Relaxed structures: I-42d AgAlTe2(101) on P63/m Sr3GaN3(10-11)

3 cells of AgAlTe2(101) on 2 of Sr3GaN3(10-11), with [11-1] along [1-210]; the film is strained by +1.5% and −2.4% in the plane and +0.8% along its normal. The learned potential PET-MAD placed the film on the substrate, for up to three pairs of terminations. DFT then relaxed up to 6 Å on each side of the interface, with the rest of the substrate held and the rest of the film rigid, and the same atoms of each slab alone.

The strained slab of I-42d AgAlTe2(101) alone (24 Ag, 24 Al and 48 Te atoms), relaxed in r2SCAN+rVV10:
96
Lattice="7.5487 0 0 0 16.9596 0 0 0 34.56" pbc="T T F"
Te 6.366 0.855 6.597
Te 1.333 6.509 6.596
Te 3.849 12.162 6.597
Te 5.181 4.793 7.559
Te 0.148 10.446 7.559
Te 2.665 16.099 7.559
Al 0.992 1.07 7.868
Al 3.508 6.723 7.868
Al 6.024 12.377 7.868
Al 0.016 5.368 8.506
Al 2.531 11.021 8.506
Al 5.048 16.674 8.506
Te 1.39 3.194 9.245
Te 3.906 8.847 9.245
Te 6.422 14.501 9.245
Ag 4.074 3.731 9.857
Ag 6.59 9.384 9.858
Ag 1.558 15.037 9.858
Te 5.095 1.249 10.651
Te 0.062 6.902 10.651
Te 2.578 12.555 10.651
Ag 0.149 1.891 11.351
Ag 2.665 7.544 11.351
Ag 5.181 13.197 11.351
Te 4.032 5.268 12.183
Te 6.548 10.922 12.183
Te 1.515 16.575 12.183
Al 4.002 0.181 12.78
Al 6.518 5.835 12.78
Al 1.486 11.488 12.78
Te 0.317 3.69 13.48
Te 2.833 9.344 13.48
Te 5.349 14.997 13.48
Al 2.8 4.122 14.192
Al 5.316 9.775 14.192
Al 0.283 15.428 14.192
Te 4.008 1.87 14.787
Te 6.524 7.523 14.787
Te 1.491 13.177 14.787
Ag 6.606 2.407 15.595
Ag 1.574 8.06 15.595
Ag 4.09 13.713 15.595
Te 0.283 0.02 16.307
Te 2.799 5.673 16.307
Te 5.316 11.326 16.307
Ag 2.883 0.668 17.024
Ag 5.399 6.321 17.024
Ag 0.367 11.974 17.024
Te 6.765 4.04 17.836
Te 1.732 9.694 17.836
Te 4.249 15.347 17.836
Al 1.703 4.606 18.433
Al 4.219 10.26 18.433
Al 6.735 15.913 18.433
Te 3.05 2.462 19.133
Te 5.566 8.115 19.133
Te 0.534 13.769 19.133
Al 5.533 2.893 19.845
Al 0.5 8.547 19.845
Al 3.017 14.2 19.845
Te 6.741 0.642 20.44
Te 1.708 6.295 20.44
Te 4.225 11.948 20.44
Ag 1.791 1.179 21.248
Ag 4.307 6.832 21.248
Ag 6.823 12.485 21.248
Te 5.533 4.445 21.96
Te 0.5 10.098 21.96
Te 3.016 15.751 21.96
Ag 0.584 5.093 22.677
Ag 3.1 10.746 22.677
Ag 5.616 16.399 22.677
Te 1.917 2.813 23.511
Te 4.434 8.466 23.511
Te 6.95 14.119 23.511
Al 4.4 3.398 24.079
Al 6.917 9.052 24.079
Al 1.884 14.705 24.079
Te 5.767 1.244 24.769
Te 0.735 6.897 24.769
Te 3.251 12.55 24.769
Al 0.692 1.745 25.599
Al 3.208 7.398 25.599
Al 5.725 13.052 25.599
Te 4.612 5.164 26.019
Te 7.128 10.817 26.019
Te 2.096 16.47 26.019
Ag 7.429 4.989 26.521
Ag 2.397 10.643 26.521
Ag 4.913 16.296 26.521
Ag 2.57 3.945 27.146
Ag 5.087 9.599 27.146
Ag 0.054 15.252 27.146
Te 0.389 2.749 27.964
Te 2.906 8.402 27.964
Te 5.422 14.055 27.964

The interface (24 Ag, 24 Al, 24 Ga, 72 N, 72 Sr and 48 Te atoms), relaxed in r2SCAN+rVV10:
264
Lattice="7.5487 0 0 0 16.9596 0 0 0 60.48" pbc="T T F"
Sr 6.054 6.055 6.881
Sr 2.28 14.535 6.881
Sr 4.754 2.352 7.432
N 0.78 6.589 7.404
Sr 0.979 10.832 7.432
N 4.554 15.069 7.404
N 2.797 3.25 8.315
Sr 2.97 7.621 8.255
N 6.571 11.73 8.315
Sr 6.744 16.101 8.255
Ga 7.531 7.949 8.377
Ga 3.757 16.429 8.377
N 5.622 7.913 8.46
N 1.848 16.393 8.46
N 5.725 4.345 8.731
N 1.951 12.825 8.731
Sr 0.865 4.584 8.968
Sr 4.639 13.064 8.968
Ga 3.851 4.56 9.07
Ga 0.077 13.04 9.07
N 4.908 0.677 9.288
N 1.134 9.157 9.288
Sr 2.267 1.467 9.956
Sr 6.041 9.947 9.956
N 3.062 5.915 10.141
N 6.836 14.394 10.141
Sr 5.477 6.455 10.631
Sr 1.703 14.935 10.631
Sr 5.911 2.544 10.85
Sr 2.137 11.024 10.85
N 0.78 3.126 11.365
N 4.554 11.606 11.365
Sr 1.376 7.496 11.457
Sr 5.15 15.976 11.457
N 6.449 8.335 12.151
N 2.675 16.815 12.151
Sr 2.977 4.337 12.35
Sr 6.752 12.817 12.35
Ga 0 4.46 12.452
Ga 3.774 12.94 12.452
N 5.646 4.592 12.561
N 1.871 13.072 12.561
N 5.677 0.929 13.037
N 1.903 9.408 13.037
Ga 3.774 1.06 13.146
Ga 0 9.54 13.146
Sr 0.797 1.183 13.248
Sr 4.571 9.663 13.248
N 1.099 5.665 13.447
N 4.874 14.145 13.447
Sr 6.198 6.51 14.145
Sr 2.424 14.989 14.145
N 2.971 2.397 14.25
N 6.745 10.876 14.25
Sr 5.401 2.986 14.737
Sr 1.627 11.466 14.737
Sr 2.147 7.574 15.024
Sr 5.922 16.053 15.024
N 4.578 8.164 15.512
N 0.804 16.643 15.512
Sr 1.35 4.051 15.617
Sr 5.125 12.53 15.617
N 6.449 4.895 16.314
N 2.675 13.375 16.314
Sr 2.977 0.897 16.514
Sr 6.752 9.377 16.514
Ga 0 1.02 16.616
Ga 3.774 9.5 16.616
N 5.646 1.152 16.724
N 1.871 9.632 16.724
N 1.903 5.968 17.201
N 5.677 14.448 17.201
Ga 0 6.1 17.31
Ga 3.774 14.58 17.31
Sr 4.571 6.223 17.411
Sr 0.797 14.703 17.411
N 1.099 2.225 17.611
N 4.874 10.705 17.611
Sr 6.198 3.07 18.309
Sr 2.424 11.549 18.309
N 6.745 7.436 18.414
N 2.971 15.916 18.414
Sr 1.627 8.026 18.901
Sr 5.401 16.506 18.901
Sr 2.147 4.134 19.188
Sr 5.922 12.614 19.188
N 4.578 4.724 19.675
N 0.804 13.204 19.675
Sr 1.35 0.611 19.78
Sr 5.125 9.091 19.78
N 6.449 1.455 20.478
N 2.675 9.935 20.478
Sr 6.752 5.937 20.678
Sr 2.977 14.417 20.678
Ga 3.774 6.06 20.78
Ga 0 14.54 20.78
N 1.871 6.192 20.888
N 5.646 14.671 20.888
N 1.903 2.529 21.365
N 5.677 11.008 21.365
Ga 0 2.66 21.474
Ga 3.774 11.14 21.474
Sr 4.571 2.783 21.575
Sr 0.797 11.263 21.575
N 4.874 7.265 21.775
N 1.099 15.745 21.775
Sr 2.424 8.109 22.473
Sr 6.198 16.589 22.473
N 6.745 3.996 22.578
N 2.971 12.476 22.578
Sr 1.627 4.586 23.065
Sr 5.401 13.066 23.065
Sr 2.147 0.694 23.352
Sr 5.922 9.174 23.352
N 4.578 1.284 23.839
N 0.804 9.764 23.839
Sr 5.125 5.651 23.944
Sr 1.35 14.13 23.944
N 2.675 6.495 24.642
N 6.449 14.975 24.642
Sr 6.752 2.497 24.842
Sr 2.977 10.977 24.842
Ga 3.774 2.62 24.943
Ga 0 11.1 24.943
N 1.871 2.752 25.052
N 5.646 11.231 25.052
N 5.677 7.568 25.529
N 1.903 16.048 25.529
Ga 3.774 7.7 25.637
Ga 0 16.18 25.637
Sr 0.797 7.823 25.739
Sr 4.571 16.303 25.739
N 4.864 3.83 25.915
N 1.1 12.28 25.965
Sr 2.424 4.67 26.605
N 6.768 0.59 26.693
N 2.986 9.009 26.743
Sr 6.225 13.175 26.661
Sr 1.661 1.155 27.208
Sr 5.42 9.611 27.241
Sr 5.876 5.751 27.423
Sr 2.054 14.232 27.552
N 0.776 6.284 27.929
N 4.474 14.828 27.938
Sr 5.184 2.261 28.148
Sr 1.478 10.532 28.065
N 2.59 3.028 28.795
N 6.529 11.284 28.844
Sr 6.796 16.253 28.997
Sr 3.041 7.554 29.054
Ga 7.509 7.564 29.065
Ga 3.746 16.151 29.084
N 5.648 7.774 29.311
N 1.886 16.342 29.347
N 5.565 4.348 29.505
Ga 0.171 12.512 29.618
Ga 3.711 4.247 29.7
Sr 0.677 4.462 29.749
N 2.119 12.463 29.68
Sr 4.759 13.069 29.784
N 4.799 0.521 29.925
N 1.062 8.793 30.012
N 7.064 14.143 30.006
Sr 2.643 1.405 30.782
N 2.935 5.599 30.782
Sr 6.445 9.697 30.794
Ag 2.453 10.884 31.098
Sr 1.534 14.599 31.201
Sr 5.337 6.063 31.357
Ag 1.35 7.147 31.574
Ag 5.053 16.518 31.835
Te 0.232 3.031 32.568
Ag 2.47 4.675 32.729
Te 3.481 8.909 32.661
Te 5.669 14.091 32.791
Te 4.446 1.504 34.086
Te 7.374 7.054 34.116
Ag 5.703 9.162 34.223
Te 2.135 12.565 34.166
Ag 0.305 14.604 34.378
Al 6.909 2.113 34.747
Al 2.3 7.85 34.756
Al 4.475 13.483 34.946
Te 3.449 5.528 35.299
Te 0.814 0.023 35.503
Te 5.924 11.376 35.67
Al 3.329 0.417 36.152
Al 5.921 5.983 36.165
Al 0.897 11.626 36.252
Te 7.107 3.75 36.801
Te 2.094 9.386 36.855
Te 4.53 15.174 36.901
Ag 2.167 4.286 37.611
Ag 4.683 9.939 37.611
Ag 7.199 15.592 37.611
Te 3.392 1.898 38.322
Te 5.909 7.551 38.322
Te 0.876 13.205 38.322
Ag 5.992 2.546 39.039
Ag 0.96 8.2 39.039
Ag 3.476 13.853 39.039
Te 7.358 0.266 39.852
Te 2.325 5.919 39.852
Te 4.842 11.572 39.852
Al 2.296 0.832 40.449
Al 4.812 6.485 40.449
Al 7.328 12.138 40.449
Te 6.159 4.341 41.148
Te 1.127 9.994 41.148
Te 3.643 15.647 41.148
Al 1.093 4.772 41.86
Al 3.61 10.425 41.86
Al 6.126 16.078 41.86
Te 2.301 2.521 42.455
Te 4.818 8.174 42.455
Te 7.334 13.827 42.455
Ag 4.9 3.058 43.264
Ag 7.416 8.711 43.264
Ag 2.384 14.364 43.264
Te 6.126 0.67 43.975
Te 1.093 6.323 43.975
Te 3.609 11.977 43.975
Ag 1.177 1.318 44.692
Ag 3.693 6.971 44.692
Ag 6.209 12.624 44.692
Te 5.059 4.691 45.505
Te 0.026 10.344 45.505
Te 2.543 15.997 45.505
Al 7.545 5.257 46.101
Al 2.513 10.91 46.101
Al 5.029 16.563 46.101
Te 1.344 3.113 46.801
Te 3.86 8.766 46.801
Te 6.376 14.419 46.801
Al 3.827 3.544 47.513
Al 6.343 9.197 47.513
Al 1.31 14.85 47.513
Te 5.035 1.292 48.108
Te 0.002 6.946 48.108
Te 2.519 12.599 48.108
Ag 0.099 1.764 48.909
Ag 2.616 7.417 48.909
Ag 5.132 13.07 48.909
Te 3.874 5.06 49.643
Te 6.39 10.713 49.643
Te 1.357 16.366 49.643
Ag 3.889 0.297 50.446
Ag 6.405 5.95 50.446
Ag 1.373 11.604 50.446
Te 0.23 3.574 51.017
Te 2.747 9.227 51.017
Te 5.263 14.88 51.017
Al 2.758 4.003 51.792
Al 5.274 9.657 51.792
Al 0.241 15.31 51.792
Al 6.456 1.881 52.417
Al 1.424 7.535 52.417
Al 3.94 13.188 52.417
Te 3.909 1.835 52.76
Te 6.426 7.489 52.76
Te 1.393 13.142 52.76
Te 0.224 0.121 53.681
Te 2.74 5.774 53.681
Te 5.257 11.428 53.681

The strained slab of I-42d AgAlTe2(101) alone (24 Ag, 24 Al and 48 Te atoms), relaxed in r2SCAN+rVV10:
96
Lattice="7.5487 0 0 0 16.9596 0 0 0 34.56" pbc="T T F"
Te 0.629 2.567 6.603
Te 3.144 8.22 6.603
Te 5.66 13.874 6.603
Ag 0.082 5.003 7.37
Ag 2.597 10.657 7.372
Ag 5.114 16.311 7.371
Ag 2.645 3.679 8.041
Ag 5.161 9.332 8.042
Ag 0.128 14.986 8.041
Te 4.627 1.654 8.538
Te 7.143 7.307 8.537
Te 2.11 12.961 8.538
Al 7.218 2.128 8.964
Al 2.185 7.78 8.963
Al 4.701 13.434 8.964
Te 3.447 5.596 9.796
Te 5.962 11.249 9.796
Te 0.93 16.903 9.796
Al 3.452 0.34 10.491
Al 5.968 5.993 10.491
Al 0.935 11.646 10.492
Te 7.183 3.745 11.063
Te 2.151 9.398 11.063
Te 4.667 15.052 11.063
Ag 2.223 4.286 11.893
Ag 4.739 9.939 11.893
Ag 7.255 15.592 11.893
Te 3.449 1.898 12.604
Te 5.965 7.551 12.604
Te 0.932 13.205 12.604
Ag 6.048 2.546 13.321
Ag 1.016 8.199 13.321
Ag 3.532 13.853 13.321
Te 7.414 0.266 14.134
Te 2.382 5.919 14.134
Te 4.898 11.572 14.134
Al 2.352 0.832 14.731
Al 4.868 6.485 14.731
Al 7.385 12.138 14.731
Te 6.215 4.341 15.43
Te 1.183 9.994 15.43
Te 3.699 15.647 15.43
Al 1.15 4.772 16.142
Al 3.666 10.425 16.142
Al 6.182 16.078 16.142
Te 2.358 2.521 16.738
Te 4.874 8.174 16.738
Te 7.39 13.827 16.738
Ag 4.956 3.057 17.546
Ag 7.473 8.711 17.546
Ag 2.44 14.364 17.546
Te 6.182 0.67 18.257
Te 1.149 6.323 18.257
Te 3.666 11.976 18.257
Ag 1.233 1.318 18.974
Ag 3.749 6.971 18.974
Ag 6.266 12.624 18.974
Te 5.115 4.691 19.787
Te 0.083 10.344 19.787
Te 2.599 15.997 19.787
Al 0.053 5.257 20.384
Al 2.569 10.91 20.384
Al 5.085 16.563 20.384
Te 1.4 3.112 21.083
Te 3.916 8.766 21.083
Te 6.433 14.419 21.083
Al 3.883 3.544 21.795
Al 6.399 9.197 21.795
Al 1.367 14.85 21.795
Te 5.091 1.292 22.39
Te 0.059 6.946 22.39
Te 2.575 12.599 22.39
Ag 0.155 1.764 23.191
Ag 2.672 7.417 23.191
Ag 5.188 13.07 23.191
Te 3.93 5.06 23.926
Te 6.446 10.713 23.926
Te 1.414 16.366 23.926
Ag 3.945 0.297 24.728
Ag 6.462 5.95 24.728
Ag 1.429 11.603 24.728
Te 0.286 3.573 25.299
Te 2.803 9.227 25.299
Te 5.319 14.88 25.299
Al 2.814 4.003 26.074
Al 5.33 9.657 26.074
Al 0.298 15.31 26.074
Al 6.513 1.881 26.699
Al 1.48 7.535 26.699
Al 3.996 13.188 26.699
Te 3.966 1.835 27.042
Te 6.482 7.489 27.042
Te 1.449 13.142 27.042
Te 0.28 0.121 27.963
Te 2.797 5.774 27.963
Te 5.313 11.428 27.963
